Relaxed structures from a DFT study of Pd on Co's site at the prismatic ⟨a⟩ edge dislocation in Co (P63/mmc)

They can include metastable forms and reference structures, such as a clean host or a free molecule. Learned potentials proposed many of the starting structures, and made any amorphous part.

The defect in the dipole's cell (Co647Pd, net moment 1071.6 μB), relaxed in RPBE with the first 422 atoms held:
648
Lattice="34.2018 0 0 1.196 26.1624 0 0 0 8.156" pbc="T T T"
Co 17.907 1.325 0.001
Co 15.282 1.448 0.001
Co 33.582 1.363 0.001
Co 2.027 1.491 0.001
Co 4.681 1.609 0.001
Co 12.645 1.569 0.001
Co 7.336 1.68 0.001
Co 10.004 1.654 0.001
Co 21.863 3.33 0.001
Co 29.584 3.343 0.001
Co 19.279 3.416 0.001
Co 32.184 3.433 0.001
Co 0.604 3.548 0.001
Co 16.681 3.523 0.001
Co 14.055 3.643 0.001
Co 3.256 3.677 0.001
Co 5.948 3.788 0.001
Co 8.689 3.794 0.001
Co 11.393 3.764 0.001
Co 20.625 5.539 0.001
Co 23.17 5.476 0.001
Co 25.712 5.454 0
Co 28.258 5.478 0
Co 30.814 5.542 0
Co 18.069 5.632 0.001
Co 33.387 5.639 0
Co 15.489 5.74 0.001
Co 1.791 5.756 0
Co 4.462 5.893 0
Co 12.86 5.859 0.001
Co 7.307 5.96 0.001
Co 10.089 5.976 0.001
Co 24.451 7.643 0
Co 26.961 7.641 0
Co 21.945 7.691 0.001
Co 29.471 7.686 0
Co 19.448 7.778 0.001
Co 31.973 7.774 0
Co 16.964 7.889 0.001
Co 34.456 7.896 0.001
Co 14.511 8.026 0.001
Co 2.693 8.055 0.001
Co 12.108 8.194 0.001
Co 5.075 8.252 0.001
Co 7.418 8.374 0.002
Co 9.756 8.363 0.001
Co 25.699 9.824 0
Co 28.177 9.848 0
Co 20.755 9.941 0.001
Co 23.222 9.857 0
Co 30.647 9.928 0
Co 33.101 10.05 0.001
Co 18.301 10.056 0.001
Co 1.332 10.203 0.001
Co 15.864 10.191 0.001
Co 13.442 10.341 0.001
Co 3.75 10.373 0.001
Co 6.172 10.517 0.001
Co 11.025 10.488 0.001
Co 8.597 10.565 0.001
Co 19.579 12.227 0.001
Co 17.148 12.363 0.001
Co 34.24 12.359 0.001
Co 2.466 12.515 0.001
Co 14.72 12.501 0.001
Co 4.905 12.645 0.001
Co 12.286 12.629 0.001
Co 7.365 12.718 0.001
Co 9.833 12.71 0.001
Co 18.404 14.535 0.001
Co 1.202 14.665 0.001
Co 15.973 14.668 0.001
Co 3.648 14.791 0.001
Co 13.531 14.785 0.001
Co 6.114 14.875 0.001
Co 8.594 14.902 0.001
Co 11.071 14.87 0.001
Co 17.246 16.829 0.001
Co 2.369 16.935 0.001
Co 14.794 16.94 0.001
Co 4.845 17.024 0.001
Co 12.322 17.026 0.001
Co 7.337 17.072 0.001
Co 9.833 17.072 0.001
Co 16.109 19.079 0.001
Co 3.535 19.158 0.001
Co 6.054 19.223 0.001
Co 8.577 19.248 0.001
Co 11.097 19.229 0.001
Co 13.61 19.169 0.001
Co 4.732 21.344 0.001
Co 14.95 21.284 0.001
Co 7.291 21.399 0.001
Co 9.845 21.406 0.001
Co 12.396 21.365 0.001
Co 3.377 23.429 0.001
Co 16.319 23.366 0.001
Co 5.975 23.517 0.001
Co 11.141 23.542 0.001
Co 13.726 23.47 0.001
Co 8.561 23.56 0.001
Co 17.711 25.425 0.001
Co 1.986 25.481 0.001
Co 15.089 25.548 0.001
Co 4.62 25.599 0.001
Co 12.473 25.646 0.001
Co 7.243 25.683 0.001
Co 9.857 25.705 0.001
Co 16.566 0.744 2.04
Co 0.731 0.806 2.04
Co 3.376 0.924 2.04
Co 13.939 0.867 2.04
Co 6.025 1.021 2.04
Co 8.662 1.047 2.04
Co 11.309 0.97 2.04
Co 20.552 2.698 2.04
Co 30.901 2.732 2.04
Co 17.96 2.802 2.04
Co 33.513 2.845 2.04
Co 15.352 2.922 2.04
Co 1.942 2.969 2.04
Co 12.724 3.042 2.04
Co 4.597 3.087 2.04
Co 10.064 3.137 2.04
Co 7.308 3.195 2.04
Co 21.884 4.802 2.04
Co 24.435 4.759 2.039
Co 26.988 4.764 2.04
Co 29.547 4.817 2.04
Co 19.329 4.884 2.04
Co 32.116 4.905 2.04
Co 0.498 5.011 2.04
Co 16.766 4.986 2.04
Co 3.113 5.12 2.04
Co 14.178 5.092 2.04
Co 5.794 5.2 2.04
Co 8.76 5.176 2.04
Co 11.54 5.184 2.04
Co 23.183 6.936 2.039
Co 25.704 6.915 2.039
Co 28.227 6.94 2.039
Co 20.671 6.998 2.04
Co 30.746 7.003 2.039
Co 18.172 7.089 2.04
Co 33.251 7.098 2.04
Co 1.523 7.213 2.04
Co 15.695 7.195 2.04
Co 3.937 7.349 2.04
Co 13.263 7.314 2.04
Co 10.896 7.438 2.04
Co 6.281 7.463 2.041
Co 8.582 7.479 2.041
Co 21.96 9.141 2.04
Co 24.448 9.093 2.039
Co 26.944 9.091 2.039
Co 29.437 9.137 2.039
Co 19.489 9.227 2.04
Co 31.914 9.225 2.04
Co 17.037 9.339 2.04
Co 34.367 9.346 2.04
Co 2.593 9.495 2.04
Co 14.605 9.47 2.04
Co 12.192 9.616 2.04
Co 5.001 9.655 2.04
Co 9.791 9.741 2.04
Co 7.399 9.761 2.041
Co 20.752 11.383 2.04
Co 18.31 11.501 2.04
Co 33.081 11.494 2.04
Co 1.31 11.644 2.04
Co 15.879 11.634 2.04
Co 3.734 11.798 2.04
Co 13.454 11.774 2.04
Co 6.161 11.919 2.04
Co 11.028 11.897 2.04
Co 8.596 11.958 2.04
Co 17.136 13.806 2.04
Co 14.705 13.942 2.04
Co 2.472 13.952 2.04
Co 4.911 14.076 2.04
Co 7.362 14.142 2.04
Co 9.819 14.136 2.04
Co 12.267 14.062 2.04
Co 15.982 16.112 2.04
Co 3.635 16.233 2.04
Co 13.528 16.227 2.04
Co 6.105 16.314 2.04
Co 8.584 16.34 2.04
Co 11.061 16.309 2.04
Co 14.834 18.39 2.04
Co 4.811 18.475 2.04
Co 7.321 18.523 2.04
Co 9.83 18.522 2.04
Co 12.336 18.475 2.04
Co 16.21 20.536 2.04
Co 3.465 20.619 2.04
Co 13.654 20.628 2.04
Co 6.022 20.685 2.04
Co 8.568 20.71 2.04
Co 11.11 20.689 2.04
Co 4.695 22.818 2.04
Co 12.416 22.836 2.04
Co 14.999 22.752 2.04
Co 7.276 22.873 2.04
Co 9.846 22.879 2.04
Co 16.37 24.843 2.04
Co 3.33 24.912 2.04
Co 5.953 25.005 2.04
Co 8.555 25.049 2.04
Co 11.148 25.03 2.04
Co 13.756 24.95 2.04
Co 17.907 1.325 4.079
Co 15.282 1.448 4.079
Co 33.582 1.363 4.079
Co 2.027 1.491 4.079
Co 4.681 1.609 4.079
Co 12.645 1.569 4.079
Co 7.336 1.68 4.079
Co 10.004 1.654 4.079
Co 21.863 3.33 4.079
Co 29.584 3.343 4.079
Co 19.279 3.416 4.079
Co 32.184 3.433 4.079
Co 0.604 3.548 4.078
Co 16.681 3.523 4.079
Co 14.055 3.643 4.079
Co 3.256 3.677 4.079
Co 5.948 3.788 4.079
Co 8.689 3.794 4.079
Co 11.393 3.764 4.079
Co 20.625 5.539 4.079
Co 23.17 5.476 4.079
Co 25.712 5.454 4.078
Co 28.258 5.478 4.078
Co 30.814 5.542 4.078
Co 18.069 5.632 4.079
Co 33.387 5.639 4.078
Co 15.489 5.74 4.079
Co 1.791 5.756 4.078
Co 4.462 5.893 4.078
Co 12.86 5.859 4.079
Co 7.307 5.96 4.079
Co 10.089 5.976 4.079
Co 24.451 7.643 4.078
Co 26.961 7.641 4.078
Co 21.945 7.691 4.079
Co 29.471 7.686 4.078
Co 19.448 7.778 4.079
Co 31.973 7.774 4.078
Co 16.964 7.889 4.079
Co 34.456 7.897 4.079
Co 14.511 8.026 4.079
Co 2.693 8.055 4.079
Co 12.108 8.194 4.079
Co 5.075 8.252 4.079
Co 7.418 8.374 4.08
Co 9.756 8.363 4.079
Co 25.699 9.824 4.078
Co 28.177 9.848 4.078
Co 20.755 9.941 4.079
Co 23.222 9.857 4.078
Co 30.647 9.928 4.078
Co 33.101 10.05 4.079
Co 18.301 10.056 4.079
Co 1.332 10.203 4.079
Co 15.864 10.191 4.079
Co 13.442 10.341 4.079
Co 3.75 10.373 4.079
Co 6.172 10.517 4.079
Co 11.025 10.488 4.079
Co 8.597 10.565 4.079
Co 19.579 12.227 4.079
Co 17.148 12.363 4.079
Co 34.24 12.359 4.079
Co 2.466 12.515 4.079
Co 14.72 12.501 4.079
Co 4.905 12.645 4.079
Co 12.286 12.629 4.079
Co 7.365 12.718 4.079
Co 9.833 12.71 4.079
Co 18.404 14.535 4.079
Co 1.202 14.665 4.079
Co 15.973 14.668 4.079
Co 3.648 14.791 4.079
Co 13.531 14.785 4.079
Co 6.114 14.875 4.079
Co 8.594 14.902 4.079
Co 11.071 14.87 4.079
Co 17.246 16.829 4.079
Co 2.369 16.935 4.079
Co 14.794 16.94 4.079
Co 4.845 17.024 4.079
Co 12.322 17.026 4.079
Co 7.337 17.072 4.079
Co 9.833 17.072 4.079
Co 16.109 19.079 4.079
Co 3.535 19.158 4.079
Co 6.054 19.223 4.079
Co 8.577 19.248 4.079
Co 11.097 19.229 4.079
Co 13.61 19.169 4.079
Co 4.732 21.344 4.079
Co 14.95 21.284 4.079
Co 7.291 21.399 4.079
Co 9.845 21.406 4.079
Co 12.396 21.365 4.079
Co 3.377 23.429 4.079
Co 16.319 23.366 4.079
Co 5.975 23.517 4.079
Co 11.141 23.542 4.079
Co 13.726 23.47 4.079
Co 8.561 23.56 4.079
Co 17.711 25.425 4.079
Co 1.986 25.481 4.079
Co 15.089 25.548 4.079
Co 4.62 25.599 4.079
Co 12.473 25.646 4.079
Co 7.243 25.683 4.079
Co 9.857 25.705 4.079
Co 16.566 0.744 6.118
Co 0.731 0.806 6.118
Co 3.376 0.924 6.118
Co 13.939 0.867 6.118
Co 6.025 1.021 6.118
Co 8.662 1.047 6.118
Co 11.309 0.97 6.118
Co 20.552 2.698 6.118
Co 30.901 2.732 6.118
Co 17.96 2.802 6.118
Co 33.513 2.845 6.118
Co 15.352 2.922 6.118
Co 1.942 2.969 6.118
Co 12.724 3.042 6.118
Co 4.597 3.087 6.118
Co 10.064 3.137 6.118
Co 7.308 3.195 6.118
Co 21.884 4.802 6.118
Co 24.435 4.759 6.117
Co 26.988 4.764 6.118
Co 29.547 4.817 6.118
Co 19.329 4.884 6.118
Co 32.116 4.905 6.118
Co 0.498 5.011 6.118
Co 16.766 4.986 6.118
Co 3.113 5.12 6.118
Co 14.178 5.092 6.118
Co 5.794 5.2 6.118
Co 8.76 5.176 6.118
Co 11.54 5.184 6.118
Co 23.183 6.936 6.117
Co 25.704 6.915 6.117
Co 28.227 6.94 6.117
Co 20.671 6.998 6.118
Co 30.746 7.003 6.117
Co 18.172 7.089 6.118
Co 33.251 7.098 6.118
Co 1.523 7.213 6.118
Co 15.695 7.195 6.118
Co 3.937 7.349 6.118
Co 13.263 7.314 6.118
Co 10.896 7.438 6.118
Co 6.281 7.463 6.119
Co 8.582 7.479 6.119
Co 21.96 9.141 6.118
Co 24.448 9.093 6.117
Co 26.944 9.091 6.117
Co 29.437 9.137 6.117
Co 19.489 9.227 6.118
Co 31.914 9.225 6.118
Co 17.037 9.339 6.118
Co 34.367 9.346 6.118
Co 2.593 9.495 6.118
Co 14.605 9.47 6.118
Co 12.192 9.616 6.118
Co 5.001 9.655 6.118
Co 9.791 9.741 6.118
Co 7.399 9.761 6.119
Co 20.752 11.383 6.118
Co 18.31 11.501 6.118
Co 33.081 11.494 6.118
Co 1.31 11.644 6.118
Co 15.879 11.634 6.118
Co 3.734 11.798 6.118
Co 13.454 11.774 6.118
Co 6.161 11.919 6.118
Co 11.028 11.897 6.118
Co 8.596 11.958 6.118
Co 17.136 13.806 6.118
Co 14.705 13.942 6.118
Co 2.472 13.952 6.118
Co 4.911 14.076 6.118
Co 7.362 14.142 6.118
Co 9.819 14.136 6.118
Co 12.267 14.062 6.118
Co 15.982 16.112 6.118
Co 3.635 16.233 6.118
Co 13.528 16.227 6.118
Co 6.105 16.314 6.118
Co 8.584 16.34 6.118
Co 11.061 16.309 6.118
Co 14.834 18.39 6.118
Co 4.811 18.475 6.118
Co 7.321 18.523 6.118
Co 9.83 18.522 6.118
Co 12.336 18.475 6.118
Co 16.21 20.536 6.118
Co 3.465 20.619 6.118
Co 13.654 20.628 6.118
Co 6.022 20.685 6.118
Co 8.568 20.71 6.118
Co 11.11 20.689 6.118
Co 4.695 22.818 6.118
Co 12.416 22.836 6.118
Co 14.999 22.752 6.118
Co 7.276 22.873 6.118
Co 9.846 22.879 6.118
Co 16.37 24.843 6.118
Co 3.33 24.912 6.118
Co 5.953 25.005 6.118
Co 8.555 25.049 6.118
Co 11.148 25.03 6.118
Co 13.756 24.95 6.118
Co 23.135 1.127 0.001
Co 25.722 1.097 0.001
Co 28.314 1.141 0.001
Co 20.515 1.227 0
Co 30.948 1.252 0
Co 24.435 3.281 0
Co 27.001 3.285 0
Co 24.463 12.03 0
Co 26.92 12.019 0
Co 22.016 12.109 0.001
Co 29.372 12.081 0
Co 31.811 12.204 0
Co 25.688 14.205 -0.001
Co 28.124 14.235 -0.001
Co 23.256 14.276 0.001
Co 20.83 14.399 0.001
Co 30.552 14.356 0.001
Co 32.975 14.512 0.001
Co 24.5 16.436 0.002
Co 29.289 16.498 0.001
Co 22.096 16.562 0
Co 19.681 16.699 0.001
Co 31.697 16.66 0
Co 34.122 16.811 0.001
Co 23.405 18.732 0.002
Co 30.367 18.8 0.003
Co 21.025 18.856 0.002
Co 32.774 18.945 0.001
Co 18.585 18.97 0.001
Co 1.038 19.062 0.001
Co 22.661 20.985 0.002
Co 31.207 21.037 0.003
Co 20.068 21.078 0.001
Co 17.504 21.183 0.001
Co 33.799 21.152 0.001
Co 2.168 21.258 0.001
Co 26.935 22.841 0.027
Co 21.514 23.145 0
Co 32.356 23.2 0
Co 18.91 23.253 0.001
Co 34.973 23.32 0.001
Co 25.619 25.082 0
Co 28.228 25.094 0
Co 22.943 25.216 0.001
Co 30.91 25.244 0.001
Co 20.322 25.313 0.001
Co 33.553 25.361 0.001
Co 24.421 0.445 2.04
Co 21.794 0.533 2.04
Co 27.027 0.458 2.04
Co 19.182 0.628 2.04
Co 29.663 0.57 2.04
Co 32.294 0.684 2.04
Co 23.141 2.62 2.04
Co 25.718 2.595 2.04
Co 28.299 2.637 2.04
Co 23.21 11.297 2.039
Co 25.687 11.262 2.039
Co 28.168 11.285 2.039
Co 30.636 11.366 2.039
Co 26.918 13.441 2.039
Co 21.999 13.544 2.04
Co 24.448 13.455 2.039
Co 29.381 13.508 2.039
Co 31.821 13.641 2.04
Co 19.565 13.67 2.04
Co 34.247 13.798 2.04
Co 25.69 15.593 2.039
Co 28.122 15.629 2.039
Co 23.265 15.691 2.04
Co 20.847 15.835 2.04
Co 30.542 15.781 2.04
Co 18.421 15.979 2.04
Co 32.958 15.952 2.04
Co 1.186 16.106 2.04
Co 26.885 17.737 2.039
Co 24.547 17.822 2.039
Co 29.229 17.899 2.04
Co 22.186 17.989 2.04
Co 19.775 18.144 2.04
Co 31.607 18.099 2.04
Co 17.317 18.276 2.04
Co 34.04 18.258 2.04
Co 2.314 18.384 2.04
Co 24.046 20.194 2.04
Co 21.367 20.308 2.04
Pd 26.948 20.261 2.04
Co 29.863 20.266 2.04
Co 18.768 20.423 2.04
Co 32.514 20.397 2.04
Co 35.105 20.518 2.04
Co 22.818 22.417 2.04
Co 25.439 22.403 2.04
Co 28.432 22.422 2.04
Co 20.194 22.528 2.04
Co 31.06 22.486 2.04
Co 17.589 22.645 2.04
Co 33.688 22.612 2.04
Co 2.098 22.728 2.04
Co 24.238 24.534 2.04
Co 26.925 24.451 2.04
Co 21.608 24.611 2.04
Co 29.616 24.567 2.04
Co 18.987 24.724 2.04
Co 32.262 24.675 2.04
Co 34.9 24.799 2.04
Co 23.135 1.127 4.079
Co 25.722 1.097 4.079
Co 28.314 1.141 4.079
Co 20.515 1.227 4.08
Co 30.948 1.252 4.08
Co 24.435 3.281 4.079
Co 27.001 3.285 4.079
Co 24.463 12.03 4.079
Co 26.92 12.019 4.078
Co 22.016 12.109 4.079
Co 29.372 12.081 4.079
Co 31.811 12.204 4.079
Co 25.688 14.205 4.079
Co 28.124 14.235 4.079
Co 23.256 14.276 4.078
Co 20.83 14.399 4.079
Co 30.552 14.356 4.078
Co 32.975 14.512 4.079
Co 24.5 16.436 4.077
Co 26.893 16.388 4.082
Co 29.289 16.498 4.078
Co 22.096 16.562 4.079
Co 19.681 16.699 4.079
Co 31.697 16.66 4.079
Co 34.122 16.811 4.079
Co 23.405 18.732 4.078
Co 25.73 18.671 4.091
Co 28.028 18.684 4.091
Co 30.366 18.8 4.077
Co 21.025 18.856 4.078
Co 32.774 18.945 4.079
Co 18.585 18.97 4.079
Co 1.038 19.062 4.079
Co 22.661 20.985 4.078
Co 25.267 20.959 4.102
Co 28.61 20.954 4.104
Co 31.207 21.037 4.077
Co 20.068 21.078 4.079
Co 17.504 21.183 4.079
Co 33.799 21.152 4.079
Co 2.168 21.258 4.079
Co 26.935 22.841 4.053
Co 21.514 23.145 4.08
Co 24.136 23.062 4.087
Co 29.721 23.086 4.087
Co 32.356 23.2 4.08
Co 18.91 23.253 4.079
Co 34.973 23.32 4.079
Co 25.619 25.082 4.08
Co 28.228 25.094 4.079
Co 22.943 25.216 4.079
Co 30.91 25.243 4.079
Co 20.322 25.313 4.079
Co 33.553 25.361 4.079
Co 24.423 0.44 6.118
Co 21.8 0.525 6.118
Co 27.026 0.454 6.118
Co 19.184 0.627 6.118
Co 29.657 0.561 6.118
Co 32.292 0.682 6.118
Co 23.141 2.618 6.118
Co 25.718 2.593 6.118
Co 28.299 2.635 6.118
Co 23.211 11.298 6.117
Co 25.687 11.263 6.117
Co 28.168 11.287 6.117
Co 30.635 11.367 6.117
Co 26.918 13.444 6.117
Co 21.999 13.544 6.118
Co 24.45 13.46 6.117
Co 29.38 13.513 6.117
Co 31.82 13.642 6.118
Co 19.565 13.67 6.118
Co 34.247 13.798 6.118
Co 25.693 15.604 6.117
Co 28.119 15.641 6.117
Co 23.264 15.69 6.118
Co 20.847 15.834 6.118
Co 30.542 15.78 6.118
Co 18.421 15.979 6.118
Co 32.958 15.952 6.118
Co 1.187 16.106 6.118
Co 24.546 17.814 6.117
Co 26.888 17.802 6.117
Co 29.233 17.898 6.117
Co 22.186 17.99 6.118
Co 19.775 18.144 6.118
Co 31.608 18.099 6.118
Co 17.317 18.276 6.118
Co 34.04 18.259 6.118
Co 2.314 18.384 6.118
Co 24.054 20.176 6.118
Co 29.87 20.25 6.118
Co 21.369 20.308 6.118
Co 26.939 20.265 6.119
Co 18.769 20.423 6.118
Co 32.513 20.397 6.118
Co 35.104 20.519 6.118
Co 22.83 22.411 6.118
Co 25.521 22.359 6.118
Co 28.354 22.371 6.118
Co 20.197 22.526 6.118
Co 31.05 22.481 6.118
Co 17.589 22.645 6.118
Co 33.685 22.611 6.118
Co 2.098 22.728 6.118
Co 26.927 24.435 6.118
Co 24.246 24.52 6.118
Co 21.612 24.608 6.118
Co 29.607 24.553 6.118
Co 18.988 24.724 6.118
Co 32.258 24.673 6.118
Co 34.899 24.799 6.118
Co 25.73 18.672 8.143
Co 28.028 18.684 8.143
Co 25.267 20.959 8.134
Co 28.609 20.954 8.132
Co 24.136 23.062 8.149
Co 29.721 23.086 8.149
Co 26.893 16.388 8.152
